Crystal record: AuGaSe2O8 (C2/m)

This crystal was derived from AgGaSe2O8 (C2/m; itself a constructed crystal) by replacing Ag by Au.

How was it computed?
r2SCAN: meta-GGA DFT (our DFT code), gave the structure
HSE06: hybrid DFT (our DFT code), relaxed for itself

Computing times, on virtual CPUs of a shared Intel Xeon server
Method | k-points | One run
r2SCAN (our DFT code) | 5×5×3 | 68 s on 1 CPU
r2SCAN+D4 (our DFT code) | 5×5×3 | 38 s on 1 CPU
HSE12s (our DFT code) | 3×3×2 | 95 s on 1 CPU
HSE06 (our DFT code) | 3×3×2 | 85 s on 1 CPU
RPA@r2SCAN (VASP) | n/a | not given
One run is the wall time to compute the 12-atom cell from scratch, at fixed geometry with those k-points, plus any analysis of its bands, orbitals and charges, which differs between methods. Semilocal runs correct the energies, forces and stresses of HSE12s (our DFT code) and HSE06 (our DFT code) for a coarse k-mesh, and a single run's time leaves them out. The RPA's time for a cell covers about twenty starts of its program, on the primitive cell and several k-meshes, which count as one run.

The cell's proportions changed by 22% as it relaxed. A machine-learned potential finds that this structure, once disturbed, distorts and gains at least 21 meV per atom. The HSE06 k-mesh is coarse, which can put its gap about 0.05 eV off.

Where are the atoms?
The crystal is monoclinic (C2/m). Its primitive cell in extended XYZ format, in Å:
12
Lattice="2.0552 -4.5746 -0.3874 5.0143 -0.0879 -0.3874 -0.5756 0.3796 8.0708" pbc="T T T"
O 1.275 -0.841 3.487
O 5.219 -3.442 3.809
O 1.6 -1.055 0.682
O 4.894 -3.227 6.614
O 2.818 -3.446 5.019
O 3.676 -0.837 2.277
O 2.217 -3.049 2.277
O 4.277 -1.234 5.019
Ga -0.288 0.19 4.035
Se 2.126 -1.402 2.2
Se 4.368 -2.881 5.096
Au 0 0 0

What does the calculation predict?
Property | Method and value
Band gap (eV) | r2SCAN gives 1.60, HSE06 gives 2.87
Formation energy (eV/atom) | r2SCAN gives −0.779, HSE06 gives −0.720
Volume per atom (Å³) | r2SCAN gives 15.19, HSE06 gives 15.96
Mean static permittivity | r2SCAN gives 6.5

In r2SCAN the gap is indirect; the valence edge is mainly Au d and O p. In VASP, PBEsol gives a band gap of 1.01 eV (while in our DFT code it gives 1.13 eV). The machine-learned potential MACE-MPA-0 disagrees on the volume per atom, giving 18.25 Å³. Local-orbital PBEsol in the program CP2K disagrees on the band gap, giving 0.76 eV.

What is known of its stability?
At 0 K, r2SCAN finds it unstable, with imaginary vibration at the zone centre (down to 77i cm⁻¹). The RPA's numerical error is about 5 meV per atom in a crystal with a clear gap and 15 in one without, or at times three times that, so it doesn't resolve smaller differences. In RPA@r2SCAN (VASP), at the r2SCAN geometry, this crystal's formation energy from the elements is −0.829 eV/atom.